Relaxed structures from a DFT study of a regular As-As bond near the interface of Al2O3 on As-terminated In0.5Ga0.5As(001)

They can include metastable forms and reference structures, such as a clean host or a free molecule. Learned potentials proposed many of the starting structures, and made any amorphous part.

A periodic cell (Al58As56Ga24H4In24O81), relaxed in r2SCAN:
247
Lattice="11.849 0 0 0 11.7451 0 -0.5169 -0.4714 31.2563" pbc="T T T"
As 7.586 6.94 0.062
As 8.028 2.19 0.174
As 4.173 4.704 0.203
H 5.364 5.678 0.248
As 1.046 0.861 0.393
As 10.825 5.011 0.417
As 0.861 6.657 0.518
As 3.611 9.391 0.649
As 10.995 11.007 0.589
In 6.027 8.639 1.37
Ga 8.825 0.284 1.706
In 5.83 3.012 1.664
In 11.797 2.968 1.735
Ga 8.951 5.965 1.762
Ga 2.825 11.408 1.766
Ga 2.788 5.82 1.927
In -0.004 8.765 1.851
As 7.504 10.258 2.948
As 4.217 1.376 3.011
As 7.497 4.413 3.169
As 4.358 7.299 3.172
As 10.207 1.554 3.287
As 1.569 4.244 3.335
As 10.16 7.412 3.325
As 1.528 10.152 3.431
In 5.878 -0.069 4.496
In 11.735 -0.046 4.746
Ga 2.963 2.791 4.7
Ga 8.755 2.941 4.714
In 5.837 5.788 4.688
In 11.77 5.824 4.683
Ga 2.998 8.678 4.731
Ga 8.765 8.873 4.667
As 7.405 1.385 6.095
As 7.418 7.335 6.115
As 4.322 10.247 6.11
As 1.55 1.389 6.168
As 4.283 4.278 6.167
As 10.149 4.386 6.165
As 1.55 7.251 6.156
As 10.13 10.24 6.193
Ga 2.912 -0.095 7.611
Ga 8.763 -0.041 7.613
In -0.083 2.881 7.6
Ga 2.874 5.753 7.595
Ga 8.774 5.868 7.602
In -0.083 8.723 7.612
In 5.845 8.761 7.638
In 5.855 2.822 7.65
As 4.223 7.24 9.042
As 4.242 1.366 9.118
As 10.15 1.406 9.051
As 1.502 4.336 9.085
As 7.423 4.366 9.072
As 10.138 7.288 9.1
As 1.52 10.197 9.074
As 7.432 10.238 9.106
In -0.108 -0.075 10.525
Ga 2.856 2.855 10.54
Ga 8.798 2.884 10.508
Ga 2.853 8.672 10.524
In 5.84 -0.085 10.618
In -0.151 5.76 10.552
In 5.777 5.787 10.561
Ga 8.78 8.769 10.576
As 1.452 1.433 11.99
As 7.444 1.467 12.018
As 10.14 4.262 12.048
As 1.44 7.229 11.995
As 7.375 7.275 12.002
As 4.25 10.096 11.988
As 10.164 10.229 12.043
As 4.196 4.297 12.054
Ga 2.849 -0.119 13.295
Ga 8.711 5.755 13.407
Ga 8.826 0.03 13.48
Ga 2.729 5.719 13.475
In -0.124 8.695 13.508
In -0.117 2.829 13.6
In 5.85 2.883 13.556
In 5.812 8.676 13.593
As 4.185 1.285 14.781
As 1.485 10.291 14.816
As 4.06 7.156 14.928
As 10.025 7.182 14.873
As 7.472 10.311 14.883
As 10.171 1.384 15.15
As 1.434 4.293 15.132
As 7.363 4.462 15.057
Ga 8.837 8.822 16.319
Ga 2.894 8.889 16.271
In 5.67 -0.174 16.354
Ga 2.818 2.56 16.396
Ga 8.729 2.966 16.47
In 11.56 5.809 16.492
In -0.05 -0.204 16.606
In 5.548 5.749 16.578
As 0.803 7.999 17.499
As 6.626 7.998 17.508
H 8.443 0.361 17.74
As 2.146 0.626 17.784
As 7.334 1.397 17.755
As 4.573 3.548 17.76
As 10.694 9.495 17.935
As 4.715 9.634 17.859
As 9.984 4.524 18.233
H 1.14 7.721 18.95
Al 2.98 3.932 19.429
O 9.564 -0.285 19.746
O 1.373 4.637 19.738
O 6.844 5.877 19.814
Al -0.199 3.719 19.851
Al 6.887 7.822 19.908
O -0.045 1.929 19.958
Al 8.602 5.69 19.967
Al 1.54 1.039 20.079
Al 7.421 1.732 20.189
O 6.9 9.585 20.216
O 4.458 0.33 20.337
O 8.742 7.46 20.401
Al 10.363 1.012 20.497
O 9.098 2.304 20.516
Al 8.285 10.645 20.531
O 3.78 5.142 20.56
Al 5.573 10.794 20.612
O 2.705 2.486 20.659
O 6.048 2.773 20.712
Al 4.453 1.94 20.785
O 7.075 0.15 20.93
Al 5.437 5.721 20.864
Al 2.087 5.819 21.029
O 5.41 7.489 21.073
O 1.101 -0.146 21.272
O 2.588 7.5 21.393
O 11.101 3.847 21.571
O 8.699 4.934 21.595
O 0.34 6.37 21.578
Al 9.8 8.216 21.668
O -0.354 8.868 21.836
O 9.078 9.838 21.892
Al 9.295 3.298 22.004
Al 4.1 8.29 22.001
O 4.689 10.007 22.016
O 10.458 0.692 22.276
O 6.197 5.107 22.396
Al 1.036 7.83 22.375
Al 0.601 10.378 22.362
O 4.364 2.64 22.509
Al 6.135 3.308 22.466
O 1.935 4.742 22.492
O 7.751 2.522 22.637
Al 0.134 4.971 22.61
Al 2.657 3.175 22.73
Al 7.878 5.87 22.917
O 9.233 7.139 23
O 1.879 9.372 23.034
Al 9.679 10.801 23.24
Al 11.367 1.801 23.328
O 1.19 2.386 23.294
Al 4.737 10.951 23.579
O 5.829 0.728 23.72
O 10.061 2.962 23.653
O 4.051 7.684 23.702
O 11.362 10.681 23.823
O 8.413 -0.02 24.018
Al 7.417 1.441 24.001
O 3.477 0.485 24.125
O 1.192 7.255 24.068
O 7.031 7.016 24.235
O 6.073 3.124 24.314
O 11.388 5.144 24.296
Al 4.58 1.918 24.426
O 8.271 4.82 24.371
O 6.076 10.009 24.395
O 8.996 9.401 24.549
O 3.16 3.26 24.611
Al 8.749 7.676 24.644
Al 2.53 8.524 24.558
Al 5.328 7.133 24.776
Al 9.913 4.252 24.876
O 3.698 9.935 24.853
O -0.081 1.351 25.006
Al 7.661 10.413 25.002
Al 6.64 4.603 25.115
Al 1.472 2.352 25.201
O 5.057 5.429 25.266
Al 0.772 6.039 25.3
Al -0.184 -0.333 25.397
Al 2.96 -0.333 25.678
O 7.829 1.606 25.798
Al 3.545 4.565 25.81
O 2.425 5.853 25.933
O 9.49 6.928 25.993
Al 5.249 9.808 26
O 1.29 10.709 25.987
O 0.908 3.643 26.222
O 2.393 1.265 26.291
O 4.874 1.954 26.258
O 5.222 8.052 26.285
O 2.163 8.383 26.317
O 9.809 3.391 26.407
O 10.251 -0.031 26.459
Al 9.465 1.604 26.573
O 7.046 10.158 26.636
Al 6.498 2.303 26.748
O 6.795 4.052 26.751
O 0.245 6.652 26.876
O 4.359 11.091 26.881
Al 10.545 7.454 27.269
O 11.076 9.17 27.261
Al 1.064 9.474 27.338
Al 3.445 1.986 27.538
O 3.391 3.798 27.454
Al 2.068 6.914 27.483
Al 1.05 3.616 27.962
Al 5.139 7.562 28.011
Al 10.512 10.732 27.963
Al 9.635 3.656 28.24
O 3.762 6.478 28.246
O 9.313 1.884 28.335
O 6.557 6.559 28.261
Al 7.593 9.956 28.326
O 6.816 1.955 28.406
Al 6.718 4.834 28.35
O 0.325 11.062 28.434
O 1.753 2.056 28.633
O 8.357 8.447 28.563
O 11.29 4.023 28.664
O 8.432 4.843 28.748
O 1.608 5.233 28.72
O 1.711 8.397 28.669
O 4.634 9.114 28.745
O 8.95 11.087 28.682
Al 4.683 11.181 28.651
O 4.379 1.297 28.922
O 10.307 6.689 28.872
Al 3.559 4.843 28.977
O 5.346 4.047 29.134
O 6.459 11.133 29.056
Al 7.938 0.78 29.181
Al 8.391 6.807 29.195
O 2.88 10.994 29.162
Al 1.456 0.383 29.287
Al -0.185 5.611 29.453
Al 3.006 9.225 29.575
Al 5.609 2.34 29.68
H 10.301 10.078 30.417

A periodic cell (Al58As56Ga24H4In24O81), relaxed in r2SCAN:
247
Lattice="11.849 0 0 0 11.7451 0 -0.5169 -0.4714 31.2563" pbc="T T T"
As 10.942 10.946 0.104
As 7.993 2.181 0.181
As 4.171 4.754 0.215
As 7.941 7.446 0.222
H 5.302 5.759 0.341
As 0.99 0.824 0.375
As 10.729 4.924 0.417
As 0.722 6.628 0.506
H 8.855 8.58 0.642
As 3.504 9.363 0.653
In 5.866 8.742 1.532
Ga 9.043 0.135 1.59
In 5.805 2.946 1.643
In 11.787 2.917 1.731
In 11.698 8.902 1.682
Ga 2.734 11.406 1.766
Ga 2.694 5.839 1.887
Ga 8.993 5.897 1.87
As 4.175 1.353 3.005
As 7.519 10.286 2.956
As 7.427 4.41 3.153
As 4.276 7.263 3.202
As 10.175 1.525 3.263
As 1.541 4.236 3.319
As 10.197 7.442 3.324
As 1.438 10.114 3.39
In 5.866 -0.062 4.491
In 11.702 -0.056 4.724
Ga 2.933 2.783 4.688
Ga 8.737 2.933 4.674
In 5.796 5.782 4.707
In 11.766 5.826 4.681
Ga 2.926 8.691 4.722
Ga 8.735 8.845 4.658
As 7.384 1.398 6.085
As 10.122 4.382 6.138
As 7.387 7.326 6.115
As 4.287 10.247 6.087
As 1.518 1.379 6.154
As 4.247 4.263 6.171
As 1.525 7.249 6.17
As 10.097 10.231 6.18
Ga 2.885 -0.096 7.599
Ga 8.739 -0.045 7.599
In -0.112 2.877 7.581
Ga 2.85 5.749 7.601
Ga 8.749 5.854 7.591
In -0.12 8.723 7.609
In 5.808 8.763 7.624
In 5.83 2.815 7.652
As 10.127 1.4 9.041
As 4.203 7.236 9.042
As 4.217 1.357 9.114
As 1.473 4.326 9.079
As 7.402 4.359 9.07
As 10.111 7.276 9.094
As 1.498 10.192 9.066
As 7.404 10.235 9.093
In -0.128 -0.079 10.518
Ga 2.833 2.849 10.534
Ga 8.778 2.875 10.504
In -0.173 5.755 10.548
Ga 2.83 8.668 10.52
In 5.818 -0.091 10.614
In 5.759 5.783 10.559
Ga 8.754 8.764 10.565
As 1.433 1.425 11.987
As 7.426 1.459 12.014
As 4.178 4.29 12.049
As 10.122 4.254 12.044
As 1.421 7.222 11.992
As 7.357 7.27 12
As 4.23 10.089 11.986
As 10.144 10.221 12.034
Ga 2.832 -0.124 13.295
Ga 8.696 5.749 13.404
Ga 8.81 0.022 13.475
Ga 2.715 5.713 13.473
In -0.141 8.691 13.503
In -0.132 2.823 13.598
In 5.834 2.877 13.552
In 5.794 8.671 13.592
As 4.172 1.278 14.782
As 1.472 10.284 14.816
As 4.045 7.149 14.929
As 10.012 7.175 14.87
As 7.458 10.303 14.881
As 10.16 1.375 15.146
As 1.422 4.284 15.131
As 7.35 4.454 15.055
Ga 8.823 8.813 16.316
Ga 2.882 8.884 16.274
In 5.659 -0.18 16.355
Ga 2.808 2.553 16.401
Ga 8.721 2.958 16.467
In 11.551 5.804 16.488
In -0.061 -0.209 16.607
In 5.54 5.743 16.578
As 0.79 7.994 17.5
As 6.617 7.991 17.512
H 8.44 0.352 17.737
As 2.138 0.617 17.787
As 7.332 1.389 17.755
As 4.567 3.541 17.762
As 10.681 9.488 17.933
As 4.707 9.628 17.865
As 9.987 4.516 18.235
H 1.121 7.71 18.953
Al 2.985 3.934 19.437
O 1.379 4.64 19.747
O 9.568 -0.284 19.751
O 6.851 5.875 19.821
Al -0.193 3.718 19.856
Al 6.893 7.82 19.913
O -0.036 1.928 19.966
Al 8.609 5.688 19.968
Al 1.548 1.036 20.087
Al 7.432 1.728 20.188
O 6.906 9.584 20.217
O 4.464 0.331 20.332
O 8.749 7.459 20.404
Al 10.372 1.009 20.503
O 9.108 2.301 20.519
Al 8.291 10.644 20.537
O 3.788 5.141 20.57
Al 5.577 10.793 20.608
O 2.712 2.485 20.665
O 6.059 2.772 20.712
Al 4.462 1.941 20.781
O 7.08 0.148 20.932
Al 5.445 5.72 20.874
Al 2.093 5.819 21.041
O 5.419 7.486 21.084
O 1.112 -0.146 21.285
O 2.595 7.499 21.404
O 11.11 3.849 21.576
O 8.711 4.931 21.595
O 0.347 6.372 21.592
Al 9.811 8.216 21.669
O -0.346 8.873 21.85
O 9.087 9.836 21.896
Al 9.309 3.296 22.008
Al 4.108 8.29 22.008
O 4.692 10.008 22.013
O 10.471 0.687 22.281
O 6.212 5.101 22.404
Al 1.043 7.832 22.388
Al 0.61 10.384 22.381
O 4.376 2.634 22.51
Al 6.148 3.301 22.465
O 1.942 4.739 22.5
O 7.764 2.52 22.639
Al 0.142 4.969 22.621
Al 2.666 3.171 22.735
Al 7.898 5.867 22.917
O 9.248 7.137 23.001
O 1.888 9.373 23.044
Al 9.694 10.795 23.247
Al 11.379 1.79 23.341
O 1.2 2.383 23.305
Al 4.749 10.947 23.579
O 5.848 0.72 23.734
O 10.075 2.956 23.658
O 4.061 7.688 23.712
O 11.371 10.689 23.845
O 8.425 -0.026 24.017
Al 7.44 1.438 24.003
O 3.49 0.483 24.124
O 1.197 7.258 24.083
O 7.047 7.007 24.241
O 6.085 3.121 24.313
O 11.4 5.137 24.31
Al 4.592 1.913 24.423
O 8.29 4.817 24.372
O 6.084 9.984 24.381
O 3.174 3.263 24.614
Al 8.762 7.677 24.643
Al 2.538 8.531 24.566
O 9.006 9.4 24.552
Al 5.344 7.144 24.781
Al 9.927 4.237 24.89
O 3.715 9.937 24.857
O -0.071 1.354 25.021
Al 7.663 10.411 24.99
Al 6.648 4.611 25.09
Al 1.483 2.354 25.21
O 5.07 5.438 25.261
Al 0.787 6.034 25.313
Al -0.179 -0.33 25.432
Al 2.971 -0.329 25.68
O 7.868 1.615 25.795
Al 3.562 4.571 25.808
O 2.444 5.86 25.936
O 9.505 6.94 25.996
Al 5.258 9.813 26
O 1.311 10.707 25.975
O 4.891 1.941 26.25
O 0.934 3.65 26.237
O 2.409 1.27 26.296
O 5.261 8.051 26.304
O 2.183 8.393 26.324
O 9.827 3.397 26.434
O 10.294 -0.02 26.524
Al 9.49 1.599 26.615
O 7.032 10.192 26.62
Al 6.517 2.296 26.72
O 6.798 4.054 26.727
O 0.265 6.656 26.892
O 4.355 11.083 26.892
Al 10.57 7.482 27.255
O 11.1 9.188 27.296
Al 1.087 9.5 27.355
Al 3.467 1.997 27.536
O 3.45 3.81 27.455
Al 2.102 6.932 27.479
Al 1.062 3.62 27.979
Al 5.164 7.573 28.033
Al 10.547 10.736 28.071
O 3.792 6.484 28.244
Al 9.655 3.669 28.274
Al 6.724 4.804 28.318
Al 7.587 9.983 28.302
O 9.338 1.906 28.376
O 6.841 1.964 28.377
O 6.556 6.534 28.356
O 0.4 11.074 28.42
O 8.317 8.451 28.508
O 1.785 2.078 28.644
O 8.923 11.117 28.635
O 11.31 4.056 28.683
O 1.641 5.243 28.71
O 1.738 8.402 28.672
Al 4.692 11.199 28.66
O 8.427 4.857 28.751
O 10.296 6.7 28.842
O 4.652 9.11 28.77
O 4.403 1.318 28.918
Al 3.578 4.855 28.978
Al 8.389 6.802 29.099
O 6.455 11.142 29.061
Al 7.946 0.793 29.19
O 5.388 4.06 29.181
O 2.92 11.008 29.207
Al 1.49 0.402 29.324
Al -0.142 5.669 29.403
Al 3.024 9.233 29.588
Al 5.657 2.332 29.676

A periodic cell (Al58As56Ga24H4In24O81, charge +1, net moment 1 μB), relaxed in HSE06:
247
Lattice="11.849 0 0 0 11.7451 0 -0.5169 -0.4714 31.2563" pbc="T T T"
As 8.023 2.215 0.165
As 4.201 4.752 0.199
As 7.833 7.285 0.236
H 5.336 5.76 0.331
As 1.018 0.845 0.393
As 10.705 4.873 0.395
As 0.715 6.537 0.475
As 3.488 9.326 0.64
As 10.98 10.985 0.576
In 5.858 8.688 1.504
In 5.781 2.959 1.643
Ga 8.807 0.266 1.682
In 11.754 2.917 1.765
In -0.029 8.711 1.799
Ga 2.767 11.378 1.769
Ga 2.71 5.802 1.88
Ga 8.95 5.816 1.854
As 4.179 1.339 3.001
As 7.478 10.251 2.951
As 7.411 4.359 3.181
As 4.275 7.244 3.197
As 10.167 1.507 3.297
As 1.531 4.222 3.319
As 10.141 7.383 3.314
As 1.464 10.108 3.415
In 5.841 11.662 4.51
Ga 2.924 2.765 4.695
Ga 8.728 2.908 4.726
In 5.785 5.762 4.714
In 11.746 5.795 4.69
Ga 2.938 8.665 4.748
Ga 8.73 8.83 4.673
In 11.696 11.655 4.754
As 7.365 1.365 6.101
As 7.374 7.309 6.114
As 4.288 10.225 6.107
As 1.507 1.361 6.158
As 4.242 4.244 6.172
As 10.12 4.363 6.161
As 1.504 7.229 6.167
As 10.093 10.203 6.193
Ga 2.877 -0.113 7.617
Ga 8.728 -0.069 7.619
In -0.114 2.857 7.603
Ga 2.838 5.73 7.607
Ga 8.742 5.842 7.608
In -0.122 8.699 7.63
In 5.808 8.743 7.645
In 5.819 2.8 7.664
As 10.124 1.381 9.048
As 4.196 7.219 9.043
As 4.214 1.342 9.122
As 1.463 4.312 9.088
As 7.389 4.345 9.074
As 10.108 7.261 9.106
As 1.485 10.178 9.075
As 7.395 10.214 9.107
In -0.134 -0.092 10.533
Ga 2.829 2.838 10.548
Ga 8.772 2.861 10.512
Ga 2.826 8.655 10.531
In 5.813 -0.103 10.626
In 11.673 5.743 10.563
In 5.75 5.771 10.567
Ga 8.75 8.75 10.585
As 1.424 1.415 11.993
As 7.416 1.447 12.02
As 10.12 4.242 12.048
As 1.414 7.213 12
As 7.344 7.258 12.006
As 4.231 10.078 11.992
As 10.143 10.21 12.044
As 4.179 4.28 12.057
Ga 2.832 -0.131 13.301
Ga 8.689 5.738 13.408
Ga 8.806 0.014 13.486
Ga 2.714 5.706 13.483
In -0.142 8.685 13.514
In -0.135 2.816 13.605
In 5.832 2.869 13.561
In 5.789 8.661 13.602
As 4.171 1.277 14.789
As 1.469 10.278 14.82
As 4.047 7.145 14.94
As 10.01 7.169 14.869
As 7.443 10.297 14.886
As 10.162 1.37 15.15
As 1.412 4.282 15.134
As 7.343 4.447 15.06
Ga 8.819 8.81 16.311
Ga 2.879 8.882 16.283
In 5.652 -0.179 16.36
Ga 2.801 2.556 16.403
Ga 8.724 2.957 16.472
In 11.548 5.808 16.487
In -0.053 -0.207 16.604
In 5.538 5.738 16.583
As 0.773 8.001 17.488
As 6.605 7.992 17.506
H 8.445 0.345 17.73
As 2.153 0.604 17.782
As 7.335 1.38 17.75
As 4.58 3.525 17.762
As 10.679 9.496 17.914
As 4.713 9.625 17.861
As 9.998 4.514 18.232
H 1.102 7.715 18.939
Al 2.997 3.934 19.438
O 9.57 -0.273 19.745
O 1.394 4.637 19.751
O 6.862 5.886 19.823
Al -0.179 3.717 19.856
Al 6.898 7.827 19.907
O -0.028 1.928 19.962
Al 8.62 5.699 19.961
Al 1.551 1.028 20.081
Al 7.441 1.725 20.181
O 6.913 9.59 20.213
O 4.473 0.329 20.337
O 8.758 7.468 20.398
Al 10.376 1.016 20.496
O 9.113 2.306 20.516
Al 8.296 10.652 20.525
O 3.803 5.144 20.566
Al 5.587 10.796 20.611
O 2.727 2.487 20.681
O 6.072 2.77 20.711
Al 4.48 1.94 20.773
O 7.086 0.15 20.93
Al 5.457 5.726 20.87
Al 2.112 5.819 21.041
O 5.429 7.49 21.088
O 1.102 -0.15 21.276
O 2.609 7.5 21.408
O 11.129 3.839 21.58
O 8.73 4.935 21.585
O 0.369 6.362 21.593
Al 9.803 8.227 21.667
O -0.346 8.857 21.848
O 9.096 9.852 21.888
Al 9.318 3.298 22.001
Al 4.119 8.295 22.006
O 4.705 10.013 22.022
O 10.473 0.698 22.277
O 6.228 5.103 22.399
Al 1.052 7.825 22.383
Al 0.604 10.372 22.359
O 4.397 2.632 22.509
Al 6.161 3.302 22.461
O 1.967 4.739 22.498
O 7.775 2.525 22.64
Al 0.171 4.958 22.617
Al 2.684 3.164 22.695
Al 7.909 5.858 22.901
O 9.215 7.153 22.994
O 1.884 9.374 23.035
Al 9.696 10.821 23.229
Al 11.399 1.81 23.31
O 1.219 2.395 23.285
Al 4.758 10.958 23.582
O 5.859 0.731 23.747
O 10.088 2.96 23.651
O 4.067 7.705 23.715
O 11.371 10.69 23.825
O 8.432 -0.017 24.027
Al 7.447 1.449 24.001
O 3.506 0.492 24.13
O 1.211 7.26 24.08
O 6.099 3.141 24.317
O 11.419 5.142 24.305
O 7.036 6.963 24.28
Al 4.605 1.928 24.418
O 8.312 4.821 24.355
O 6.085 9.998 24.395
Al 2.543 8.539 24.549
O 8.991 9.397 24.543
O 3.184 3.262 24.605
Al 8.745 7.676 24.639
Al 5.33 7.146 24.794
Al 9.941 4.246 24.866
O 3.715 9.947 24.861
O -0.04 1.367 24.989
Al 7.668 10.418 24.987
Al 6.654 4.659 25.064
Al 1.511 2.363 25.185
O 5.052 5.442 25.262
Al 0.797 6.044 25.308
Al -0.157 -0.309 25.386
Al 2.983 -0.318 25.677
O 7.873 1.643 25.788
Al 3.554 4.567 25.8
O 2.447 5.868 25.944
O 9.502 6.962 25.994
Al 5.264 9.821 26.001
O 1.311 10.729 25.985
O 0.961 3.651 26.224
O 2.42 1.278 26.293
O 4.901 1.971 26.252
O 5.262 8.064 26.314
O 2.174 8.4 26.305
O 9.844 3.422 26.418
O 10.297 0.017 26.466
Al 9.496 1.64 26.578
O 7.056 10.192 26.626
Al 6.528 2.351 26.698
O 6.812 4.106 26.711
O 0.27 6.659 26.9
O 4.369 11.096 26.89
Al 10.574 7.493 27.236
O 11.098 9.202 27.255
Al 1.084 9.495 27.328
Al 3.481 2.002 27.522
O 3.437 3.814 27.459
Al 2.121 6.947 27.462
Al 1.089 3.625 27.961
Al 5.174 7.596 28.043
Al 10.547 10.771 27.955
O 3.801 6.507 28.25
O 9.346 1.922 28.343
Al 9.669 3.692 28.255
Al 6.742 4.838 28.309
Al 7.609 10.005 28.308
O 6.853 2.009 28.364
O 6.571 6.57 28.378
O 0.361 11.071 28.438
O 1.78 2.073 28.643
O 8.327 8.484 28.578
Al 4.708 11.212 28.65
O 11.327 4.077 28.656
O 8.444 4.883 28.743
O 1.658 5.256 28.703
O 1.745 8.42 28.652
O 8.975 11.122 28.661
O 10.309 6.731 28.836
O 4.666 9.14 28.779
O 4.411 1.326 28.912
Al 3.59 4.87 28.963
O 6.486 11.182 29.044
Al 8.405 6.827 29.124
Al 7.963 0.823 29.154
O 5.398 4.085 29.159
O 2.92 11.024 29.2
Al 1.483 0.399 29.291
Al -0.112 5.697 29.333
Al 5.654 2.359 29.646
Al 3.027 9.25 29.576
H 10.254 10.097 30.399

A periodic cell (Al58As56Ga24H4In24O81, charge +2), relaxed in HSE06:
247
Lattice="11.849 0 0 0 11.7451 0 -0.5169 -0.4714 31.2563" pbc="T T T"
As 8.023 2.218 0.169
As 4.217 4.774 0.207
H 5.363 5.777 0.334
As 7.837 7.283 0.266
As 1.025 0.852 0.4
As 10.71 4.882 0.408
As 0.718 6.55 0.466
As 10.981 11 0.584
As 3.555 9.377 0.663
In 5.911 8.674 1.493
In 5.782 2.979 1.631
Ga 8.816 0.283 1.676
In 11.759 2.924 1.774
Ga 8.931 5.81 1.842
In 11.809 8.719 1.788
Ga 2.768 11.402 1.788
Ga 2.707 5.811 1.869
As 4.187 1.361 3.011
As 7.496 10.268 2.966
As 7.407 4.362 3.196
As 4.258 7.266 3.191
As 10.165 1.52 3.307
As 1.538 4.235 3.326
As 10.139 7.393 3.312
As 1.457 10.112 3.413
In 5.833 11.67 4.509
Ga 2.922 2.774 4.701
Ga 8.73 2.917 4.735
In 5.785 5.782 4.705
In 11.741 5.798 4.685
Ga 2.935 8.685 4.749
Ga 8.726 8.835 4.673
In 11.695 11.666 4.751
As 7.365 1.369 6.104
As 7.369 7.32 6.117
As 4.286 10.239 6.111
As 1.503 1.371 6.162
As 4.237 4.264 6.171
As 10.121 4.373 6.168
As 1.497 7.244 6.165
As 10.096 10.21 6.194
Ga 2.872 -0.104 7.616
Ga 8.722 -0.067 7.619
In -0.118 2.863 7.606
Ga 2.829 5.74 7.604
Ga 8.739 5.854 7.606
In 11.721 8.707 7.63
In 5.803 8.754 7.645
In 5.816 2.811 7.659
As 10.12 1.384 9.045
As 4.186 7.232 9.04
As 4.208 1.353 9.116
As 1.458 4.324 9.087
As 7.388 4.355 9.07
As 10.104 7.27 9.104
As 1.48 10.185 9.072
As 7.392 10.22 9.107
In -0.14 -0.088 10.528
Ga 2.824 2.848 10.541
Ga 8.762 2.864 10.506
Ga 2.813 8.661 10.528
In 5.811 -0.093 10.62
In 5.738 5.775 10.561
In 11.663 5.752 10.561
Ga 8.748 8.756 10.582
As 1.417 1.423 11.983
As 7.411 1.455 12.013
As 10.115 4.245 12.039
As 4.173 4.281 12.048
As 1.408 7.219 11.997
As 7.344 7.262 11.998
As 4.222 10.086 11.98
As 10.138 10.217 12.038
Ga 2.827 -0.12 13.287
Ga 8.679 5.733 13.403
Ga 8.801 0.02 13.478
Ga 2.705 5.705 13.471
In -0.154 8.69 13.51
In -0.144 2.817 13.596
In 5.826 2.875 13.557
In 5.78 8.664 13.592
As 4.165 1.28 14.778
As 1.471 10.282 14.805
As 4.041 7.139 14.921
As 10.003 7.17 14.86
As 7.434 10.306 14.872
As 10.153 1.375 15.143
As 1.4 4.287 15.123
As 7.34 4.444 15.056
Ga 8.791 8.805 16.293
Ga 2.881 8.882 16.262
In 5.642 -0.173 16.361
Ga 2.786 2.558 16.386
Ga 8.718 2.959 16.481
In 11.538 5.807 16.487
In -0.065 -0.207 16.589
In 5.527 5.736 16.575
As 0.771 8.004 17.467
As 6.597 7.988 17.498
H 8.444 0.339 17.73
As 4.569 3.521 17.742
As 2.156 0.594 17.763
As 7.334 1.374 17.756
As 4.701 9.618 17.839
As 10.669 9.495 17.883
As 9.997 4.508 18.23
H 1.099 7.734 18.921
Al 3 3.927 19.439
O 9.582 -0.282 19.739
O 1.396 4.633 19.748
O 6.859 5.886 19.816
Al -0.173 3.711 19.858
Al 6.897 7.827 19.905
O -0.025 1.922 19.951
Al 8.616 5.697 19.961
Al 1.553 1.021 20.072
Al 7.441 1.724 20.195
O 6.913 9.593 20.201
O 4.489 0.316 20.328
O 8.758 7.466 20.393
Al 10.381 1.011 20.495
O 9.117 2.302 20.511
Al 8.306 10.647 20.521
O 3.805 5.139 20.56
Al 5.606 10.798 20.64
O 2.732 2.47 20.653
O 6.062 2.762 20.71
Al 4.475 1.923 20.783
O 7.102 0.146 20.944
Al 5.457 5.726 20.869
Al 2.114 5.813 21.042
O 5.43 7.491 21.084
O 1.105 -0.16 21.263
O 2.612 7.493 21.412
O 11.131 3.834 21.578
O 8.728 4.931 21.582
O 0.372 6.356 21.595
Al 9.806 8.22 21.667
O -0.342 8.852 21.847
O 9.099 9.845 21.885
Al 9.319 3.294 21.998
Al 4.12 8.291 22.012
O 4.714 10.009 22.034
O 10.477 0.696 22.274
O 6.226 5.1 22.395
Al 1.054 7.819 22.387
Al 0.609 10.368 22.356
O 4.388 2.624 22.511
Al 6.156 3.3 22.461
O 1.968 4.731 22.498
O 7.772 2.521 22.632
Al 0.171 4.954 22.619
Al 2.686 3.165 22.728
Al 7.907 5.854 22.902
O 9.219 7.146 22.992
O 1.888 9.369 23.037
Al 9.697 10.808 23.232
Al 11.396 1.804 23.315
O 1.22 2.385 23.296
O 10.086 2.957 23.65
Al 4.761 10.951 23.595
O 5.861 0.727 23.743
O 4.07 7.7 23.72
O 11.376 10.688 23.822
O 8.437 -0.022 24.028
Al 7.452 1.443 23.996
O 3.511 0.485 24.14
O 1.21 7.256 24.088
O 6.097 3.138 24.316
O 11.423 5.135 24.309
O 7.039 6.966 24.276
Al 4.61 1.919 24.424
O 8.31 4.817 24.357
O 6.09 9.999 24.408
O 8.996 9.394 24.542
O 3.185 3.258 24.613
Al 8.749 7.673 24.637
Al 2.544 8.534 24.554
Al 5.336 7.143 24.798
Al 9.94 4.243 24.866
O 3.718 9.939 24.871
O -0.05 1.364 24.998
Al 7.675 10.416 24.997
Al 6.655 4.651 25.07
Al 1.504 2.354 25.198
O 5.057 5.439 25.267
Al 0.796 6.04 25.317
Al -0.157 -0.317 25.388
Al 2.984 -0.327 25.685
O 7.879 1.64 25.785
Al 3.558 4.565 25.805
O 2.447 5.862 25.95
O 9.507 6.96 25.993
Al 5.27 9.816 26.012
O 1.31 10.723 25.992
O 0.961 3.643 26.236
O 2.42 1.27 26.301
O 4.907 1.961 26.256
O 5.269 8.057 26.321
O 2.173 8.394 26.313
O 9.846 3.42 26.419
O 10.297 0.006 26.47
Al 9.504 1.635 26.574
O 7.063 10.188 26.638
Al 6.534 2.344 26.699
O 6.815 4.099 26.718
O 0.271 6.646 26.919
O 4.37 11.087 26.901
Al 10.572 7.488 27.24
O 11.1 9.195 27.265
Al 1.085 9.489 27.336
Al 3.487 1.996 27.523
O 3.446 3.808 27.461
Al 2.129 6.941 27.465
Al 1.088 3.615 27.971
Al 5.183 7.588 28.049
Al 10.55 10.766 27.959
O 9.35 1.916 28.342
Al 9.671 3.688 28.253
Al 6.746 4.829 28.32
O 3.806 6.501 28.255
Al 7.612 10 28.321
O 6.858 2.002 28.366
O 6.578 6.561 28.392
O 0.364 11.064 28.449
O 8.323 8.48 28.6
O 1.783 2.067 28.652
O 11.327 4.074 28.666
O 1.666 5.243 28.712
O 1.749 8.412 28.664
O 8.981 11.116 28.674
Al 4.712 11.206 28.659
O 8.448 4.873 28.757
O 10.305 6.728 28.84
O 4.673 9.13 28.791
O 4.411 1.319 28.917
Al 3.595 4.863 28.963
Al 8.403 6.822 29.138
O 6.49 11.181 29.056
Al 7.972 0.82 29.151
O 5.399 4.075 29.167
O 2.925 11.014 29.216
Al 1.489 0.393 29.293
Al -0.104 5.702 29.314
Al 5.657 2.35 29.64
Al 3.033 9.24 29.577
H 10.245 10.118 30.409
